Relaxed structures from a DFT study of CH3CH(CH3)NH2 adsorbed on Al-terminated θ-CuAl2(001)

They can include metastable forms and reference structures, such as a clean host or a free molecule. Learned potentials proposed many of the starting structures, and made any amorphous part.

A slab (Al64C3Cu24H9N), relaxed in rev-vdW-DF2 with the first 48 atoms held:
101
Lattice="12.0884 0 0 0 12.0884 0 0 0 25" pbc="T T F"
Al 3.979 0.957 6
Al 10.023 0.957 6
Al 0.957 2.065 6
Al 7.001 2.065 6
Al 5.088 3.979 6
Al 11.132 3.979 6
Al 2.065 5.088 6
Al 8.11 5.088 6
Al 3.979 7.001 6
Al 10.023 7.001 6
Al 0.957 8.11 6
Al 7.001 8.11 6
Al 5.088 10.023 6
Al 11.132 10.023 6
Al 2.065 11.132 6
Al 8.11 11.132 6
Cu 0 0 7.218
Cu 6.044 0 7.218
Cu 3.022 3.022 7.218
Cu 9.066 3.022 7.218
Cu 0 6.044 7.218
Cu 6.044 6.044 7.218
Cu 3.022 9.066 7.218
Cu 9.066 9.066 7.218
Al 2.065 0.957 8.435
Al 8.11 0.957 8.435
Al 5.088 2.065 8.435
Al 11.132 2.065 8.435
Al 0.957 3.979 8.435
Al 7.001 3.979 8.435
Al 3.979 5.088 8.435
Al 10.023 5.088 8.435
Al 2.065 7.001 8.435
Al 8.11 7.001 8.435
Al 5.088 8.11 8.435
Al 11.132 8.11 8.435
Al 0.957 10.023 8.435
Al 7.001 10.023 8.435
Al 3.979 11.132 8.435
Al 10.023 11.132 8.435
Cu 0 0 9.653
Cu 6.044 0 9.653
Cu 3.022 3.022 9.653
Cu 9.066 3.022 9.653
Cu 0 6.044 9.653
Cu 6.044 6.044 9.653
Cu 3.022 9.066 9.653
Cu 9.066 9.066 9.653
Al 3.962 0.968 10.83
Al 10.022 0.955 10.83
Al 0.951 2.081 10.803
Al 6.995 2.077 10.817
Al 5.101 3.967 10.808
Al 11.155 3.964 10.8
Al 8.137 5.102 10.809
Al 3.962 6.984 10.803
Al 10.03 6.99 10.824
Al 0.948 8.122 10.812
Al 6.995 8.127 10.817
Al 5.099 10.02 10.824
Al 11.143 10.015 10.815
Al 8.124 11.149 10.816
Al 2.078 11.161 10.813
Al 2.057 5.077 10.876
Cu 6.036 0.008 12.129
Cu 9.076 3.017 12.119
Cu 6.084 6.057 12.107
Cu 3.035 9.1 12.115
Cu 9.071 9.07 12.122
Cu 12.083 12.087 12.114
Cu 3.005 3.059 12.154
Cu 0.034 6.029 12.152
Al 8.137 0.928 13.108
Al 2.036 0.988 13.138
Al 5.122 2.116 13.104
Al 11.232 2.148 13.054
Al 6.99 3.961 13.098
Al 10.017 5.101 13.087
Al 4.022 5.154 13.079
Al 2.145 7.017 13.075
Al 8.171 6.969 13.102
Al 5.117 8.134 13.103
Al 11.17 8.145 13.101
Al 0.936 10.004 13.1
Al 6.97 9.994 13.102
Al 3.91 11.22 13.09
Al 9.992 11.163 13.106
Al 0.975 4.01 13.321
N 1.408 4.379 15.316
H 2.303 4.897 15.257
H 0.003 5.917 15.468
H 1.619 3.484 15.778
H 10.924 3.73 15.84
C 0.442 5.17 16.154
C 11.43 4.252 16.666
H 1.958 6.556 16.876
H 10.677 4.837 17.214
C 1.175 5.893 17.277
H 11.841 3.495 17.355
H 0.472 6.511 17.854
H 1.646 5.175 17.968

A slab (Al64C3Cu24H9N), relaxed in rev-vdW-DF2 with the first 48 atoms held:
101
Lattice="12.0884 0 0 0 12.0884 0 0 0 25" pbc="T T F"
Al 3.979 0.957 6
Al 10.023 0.957 6
Al 0.957 2.065 6
Al 7.001 2.065 6
Al 5.088 3.979 6
Al 11.132 3.979 6
Al 2.065 5.088 6
Al 8.11 5.088 6
Al 3.979 7.001 6
Al 10.023 7.001 6
Al 0.957 8.11 6
Al 7.001 8.11 6
Al 5.088 10.023 6
Al 11.132 10.023 6
Al 2.065 11.132 6
Al 8.11 11.132 6
Cu 0 0 7.218
Cu 6.044 0 7.218
Cu 3.022 3.022 7.218
Cu 9.066 3.022 7.218
Cu 0 6.044 7.218
Cu 6.044 6.044 7.218
Cu 3.022 9.066 7.218
Cu 9.066 9.066 7.218
Al 2.065 0.957 8.435
Al 8.11 0.957 8.435
Al 5.088 2.065 8.435
Al 11.132 2.065 8.435
Al 0.957 3.979 8.435
Al 7.001 3.979 8.435
Al 3.979 5.088 8.435
Al 10.023 5.088 8.435
Al 2.065 7.001 8.435
Al 8.11 7.001 8.435
Al 5.088 8.11 8.435
Al 11.132 8.11 8.435
Al 0.957 10.023 8.435
Al 7.001 10.023 8.435
Al 3.979 11.132 8.435
Al 10.023 11.132 8.435
Cu 0 0 9.653
Cu 6.044 0 9.653
Cu 3.022 3.022 9.653
Cu 9.066 3.022 9.653
Cu 0 6.044 9.653
Cu 6.044 6.044 9.653
Cu 3.022 9.066 9.653
Cu 9.066 9.066 9.653
Al 3.973 0.94 10.818
Al 10.014 0.945 10.812
Al 0.94 2.082 10.803
Al 7.008 2.077 10.825
Al 5.115 3.965 10.809
Al 2.079 5.099 10.808
Al 8.133 5.102 10.8
Al 3.973 6.99 10.817
Al 10.017 6.985 10.803
Al 0.94 8.099 10.83
Al 6.999 8.112 10.829
Al 5.102 10.006 10.816
Al 11.144 9.995 10.813
Al 2.078 11.135 10.823
Al 8.122 11.14 10.815
Al 11.124 3.989 10.876
Cu 3.061 3.009 12.107
Cu 6.054 6.05 12.118
Cu 3.015 9.059 12.129
Cu 9.062 9.069 12.113
Cu 0.013 12.055 12.114
Cu 6.05 12.086 12.123
Cu 9.1 3.038 12.152
Cu 12.072 6.008 12.154
Al 2.095 0.932 13.103
Al 8.149 0.923 13.102
Al 11.208 2.046 13.079
Al 5.15 2.099 13.102
Al 0.997 3.909 13.077
Al 6.996 3.968 13.089
Al 3.968 5.106 13.098
Al 8.209 6.92 13.051
Al 2.1 6.951 13.104
Al 5.115 8.139 13.108
Al 11.104 8.081 13.136
Al 0.889 9.936 13.09
Al 6.969 9.993 13.105
Al 3.949 11.161 13.102
Al 10.002 11.151 13.1
Al 10.04 5.06 13.318
H 11.352 4.145 15.251
N 10.477 4.697 15.312
H 9.023 3.21 15.502
H 7.928 5.44 15.836
H 10.729 5.589 15.76
C 9.49 3.956 16.17
C 8.425 4.921 16.67
H 10.963 2.535 16.913
H 7.659 4.374 17.238
C 10.206 3.232 17.304
H 8.866 5.681 17.336
H 9.486 2.65 17.897
H 10.704 3.948 17.977

A slab (Al64C3Cu24H9N), relaxed in rev-vdW-DF2 with the first 48 atoms held:
101
Lattice="12.0884 0 0 0 12.0884 0 0 0 25" pbc="T T F"
Al 3.979 0.957 6
Al 10.023 0.957 6
Al 0.957 2.065 6
Al 7.001 2.065 6
Al 5.088 3.979 6
Al 11.132 3.979 6
Al 2.065 5.088 6
Al 8.11 5.088 6
Al 3.979 7.001 6
Al 10.023 7.001 6
Al 0.957 8.11 6
Al 7.001 8.11 6
Al 5.088 10.023 6
Al 11.132 10.023 6
Al 2.065 11.132 6
Al 8.11 11.132 6
Cu 0 0 7.218
Cu 6.044 0 7.218
Cu 3.022 3.022 7.218
Cu 9.066 3.022 7.218
Cu 0 6.044 7.218
Cu 6.044 6.044 7.218
Cu 3.022 9.066 7.218
Cu 9.066 9.066 7.218
Al 2.065 0.957 8.435
Al 8.11 0.957 8.435
Al 5.088 2.065 8.435
Al 11.132 2.065 8.435
Al 0.957 3.979 8.435
Al 7.001 3.979 8.435
Al 3.979 5.088 8.435
Al 10.023 5.088 8.435
Al 2.065 7.001 8.435
Al 8.11 7.001 8.435
Al 5.088 8.11 8.435
Al 11.132 8.11 8.435
Al 0.957 10.023 8.435
Al 7.001 10.023 8.435
Al 3.979 11.132 8.435
Al 10.023 11.132 8.435
Cu 0 0 9.653
Cu 6.044 0 9.653
Cu 3.022 3.022 9.653
Cu 9.066 3.022 9.653
Cu 0 6.044 9.653
Cu 6.044 6.044 9.653
Cu 3.022 9.066 9.653
Cu 9.066 9.066 9.653
Al 3.968 0.963 10.825
Al 10.021 0.956 10.83
Al 0.942 2.089 10.8
Al 6.993 2.077 10.815
Al 5.099 3.97 10.811
Al 11.148 3.973 10.803
Al 8.138 5.1 10.813
Al 3.962 6.984 10.803
Al 10.034 6.984 10.83
Al 0.945 8.124 10.808
Al 6.998 8.122 10.823
Al 5.104 10.017 10.817
Al 11.143 10.018 10.817
Al 8.127 11.146 10.816
Al 2.08 11.159 10.809
Al 2.055 5.08 10.876
Cu 6.047 0.005 12.122
Cu 12.083 0.01 12.119
Cu 9.065 3.017 12.114
Cu 6.078 6.057 12.115
Cu 3.035 9.106 12.107
Cu 9.074 9.059 12.129
Cu 3.007 3.056 12.152
Cu 0.037 6.027 12.154
Al 8.14 0.925 13.106
Al 2.078 0.951 13.088
Al 5.123 2.104 13.101
Al 11.215 2.166 13.053
Al 6.982 3.958 13.1
Al 10.052 5.06 13.136
Al 3.996 5.165 13.076
Al 8.197 6.933 13.09
Al 2.134 7.043 13.078
Al 5.112 8.139 13.102
Al 11.182 8.144 13.104
Al 0.938 10.012 13.098
Al 6.972 9.992 13.101
Al 3.947 11.194 13.102
Al 9.994 11.159 13.108
Al 0.987 3.997 13.32
N 1.353 4.433 15.314
H 1.879 5.322 15.255
H 2.88 3.019 15.483
H 0.682 1.864 15.83
H 0.456 4.657 15.77
C 2.127 3.462 16.16
C 1.197 2.367 16.662
H 3.514 4.969 16.899
H 1.77 1.612 17.218
H 0.432 2.783 17.34
C 2.841 4.191 17.292
H 3.448 3.484 17.876
H 2.118 4.665 17.974

A slab (Al64C3Cu24H9N), relaxed in rev-vdW-DF2 with the first 48 atoms held:
101
Lattice="12.0884 0 0 0 12.0884 0 0 0 25" pbc="T T F"
Al 3.979 0.957 6
Al 10.023 0.957 6
Al 0.957 2.065 6
Al 7.001 2.065 6
Al 5.088 3.979 6
Al 11.132 3.979 6
Al 2.065 5.088 6
Al 8.11 5.088 6
Al 3.979 7.001 6
Al 10.023 7.001 6
Al 0.957 8.11 6
Al 7.001 8.11 6
Al 5.088 10.023 6
Al 11.132 10.023 6
Al 2.065 11.132 6
Al 8.11 11.132 6
Cu 0 0 7.218
Cu 6.044 0 7.218
Cu 3.022 3.022 7.218
Cu 9.066 3.022 7.218
Cu 0 6.044 7.218
Cu 6.044 6.044 7.218
Cu 3.022 9.066 7.218
Cu 9.066 9.066 7.218
Al 2.065 0.957 8.435
Al 8.11 0.957 8.435
Al 5.088 2.065 8.435
Al 11.132 2.065 8.435
Al 0.957 3.979 8.435
Al 7.001 3.979 8.435
Al 3.979 5.088 8.435
Al 10.023 5.088 8.435
Al 2.065 7.001 8.435
Al 8.11 7.001 8.435
Al 5.088 8.11 8.435
Al 11.132 8.11 8.435
Al 0.957 10.023 8.435
Al 7.001 10.023 8.435
Al 3.979 11.132 8.435
Al 10.023 11.132 8.435
Cu 0 0 9.653
Cu 6.044 0 9.653
Cu 3.022 3.022 9.653
Cu 9.066 3.022 9.653
Cu 0 6.044 9.653
Cu 6.044 6.044 9.653
Cu 3.022 9.066 9.653
Cu 9.066 9.066 9.653
Al 3.965 0.948 10.812
Al 10.002 0.95 10.809
Al 0.931 2.077 10.814
Al 5.105 3.962 10.806
Al 11.126 3.965 10.827
Al 2.073 5.102 10.818
Al 8.123 5.103 10.808
Al 3.966 6.996 10.822
Al 10.014 6.997 10.817
Al 0.939 8.127 10.814
Al 6.991 8.136 10.812
Al 5.102 10.027 10.824
Al 11.131 10.025 10.837
Al 2.07 11.143 10.814
Al 8.121 11.151 10.796
Al 7.008 2.06 10.863
Cu 6.05 0.029 12.148
Cu 2.997 3.032 12.115
Cu 9.036 3.007 12.146
Cu 12.082 6.04 12.124
Cu 6.035 6.079 12.114
Cu 3.025 9.068 12.123
Cu 9.076 9.075 12.119
Cu 12.08 12.082 12.118
Al 2.074 0.94 13.103
Al 5.074 2.131 13.086
Al 11.132 2.065 13.115
Al 0.896 3.935 13.095
Al 6.936 4.004 13.074
Al 3.953 5.116 13.103
Al 9.982 5.116 13.106
Al 2.094 6.97 13.101
Al 8.137 6.986 13.098
Al 11.167 8.139 13.108
Al 5.143 8.187 13.095
Al 0.932 9.994 13.109
Al 7.015 10.037 13.11
Al 3.929 11.174 13.089
Al 9.912 11.244 13.057
Al 8.041 1.002 13.31
N 7.937 1.488 15.324
H 8.817 2.008 15.458
H 7.181 2.18 15.455
H 5.913 11.822 15.559
H 8.386 11.631 15.933
C 7.829 0.4 16.352
C 6.366 0.016 16.521
H 5.787 0.855 16.943
H 6.276 11.249 17.205
H 9.54 1.093 17.509
C 8.481 0.831 17.66
H 7.963 1.703 18.09
H 8.439 0.013 18.394

A slab (Al64C3Cu24H9N), relaxed in rev-vdW-DF2 with the first 48 atoms held:
101
Lattice="12.0884 0 0 0 12.0884 0 0 0 25" pbc="T T F"
Al 3.979 0.957 6
Al 10.023 0.957 6
Al 0.957 2.065 6
Al 7.001 2.065 6
Al 5.088 3.979 6
Al 11.132 3.979 6
Al 2.065 5.088 6
Al 8.11 5.088 6
Al 3.979 7.001 6
Al 10.023 7.001 6
Al 0.957 8.11 6
Al 7.001 8.11 6
Al 5.088 10.023 6
Al 11.132 10.023 6
Al 2.065 11.132 6
Al 8.11 11.132 6
Cu 0 0 7.218
Cu 6.044 0 7.218
Cu 3.022 3.022 7.218
Cu 9.066 3.022 7.218
Cu 0 6.044 7.218
Cu 6.044 6.044 7.218
Cu 3.022 9.066 7.218
Cu 9.066 9.066 7.218
Al 2.065 0.957 8.435
Al 8.11 0.957 8.435
Al 5.088 2.065 8.435
Al 11.132 2.065 8.435
Al 0.957 3.979 8.435
Al 7.001 3.979 8.435
Al 3.979 5.088 8.435
Al 10.023 5.088 8.435
Al 2.065 7.001 8.435
Al 8.11 7.001 8.435
Al 5.088 8.11 8.435
Al 11.132 8.11 8.435
Al 0.957 10.023 8.435
Al 7.001 10.023 8.435
Al 3.979 11.132 8.435
Al 10.023 11.132 8.435
Cu 0 0 9.653
Cu 6.044 0 9.653
Cu 3.022 3.022 9.653
Cu 9.066 3.022 9.653
Cu 0 6.044 9.653
Cu 6.044 6.044 9.653
Cu 3.022 9.066 9.653
Cu 9.066 9.066 9.653
Al 3.965 0.963 10.827
Al 10.026 0.958 10.838
Al 0.95 2.087 10.809
Al 6.997 2.075 10.817
Al 5.103 3.965 10.808
Al 11.151 3.968 10.796
Al 8.137 5.098 10.812
Al 3.963 6.984 10.806
Al 10.027 6.986 10.824
Al 0.948 8.125 10.811
Al 6.996 8.122 10.822
Al 5.102 10.016 10.818
Al 11.143 10.019 10.814
Al 8.127 11.15 10.814
Al 2.077 11.158 10.813
Al 2.06 5.08 10.863
Cu 6.04 0.007 12.124
Cu 12.082 0.011 12.119
Cu 9.075 3.013 12.119
Cu 3.007 3.054 12.146
Cu 0.03 6.04 12.147
Cu 6.081 6.054 12.113
Cu 3.032 9.093 12.114
Cu 9.067 9.064 12.123
Al 8.139 0.922 13.108
Al 2.065 0.958 13.116
Al 5.116 2.107 13.106
Al 11.246 2.18 13.06
Al 6.986 3.951 13.097
Al 10.04 5.072 13.111
Al 4.007 5.153 13.073
Al 8.19 6.944 13.094
Al 2.134 7.014 13.083
Al 5.116 8.135 13.102
Al 11.174 8.162 13.088
Al 0.94 10.017 13.103
Al 6.969 9.995 13.1
Al 3.935 11.194 13.095
Al 9.994 11.157 13.11
Al 1.003 4.051 13.313
N 1.497 4.165 15.325
H 2.202 4.911 15.443
H 2.002 3.278 15.466
H 11.844 6.208 15.532
H 11.641 3.745 15.961
C 0.419 4.305 16.359
C 0.048 5.774 16.5
H 0.895 6.356 16.898
H 11.29 5.886 17.193
H 1.111 2.617 17.551
C 0.857 3.68 17.678
H 1.737 4.202 18.087
H 0.048 3.746 18.419
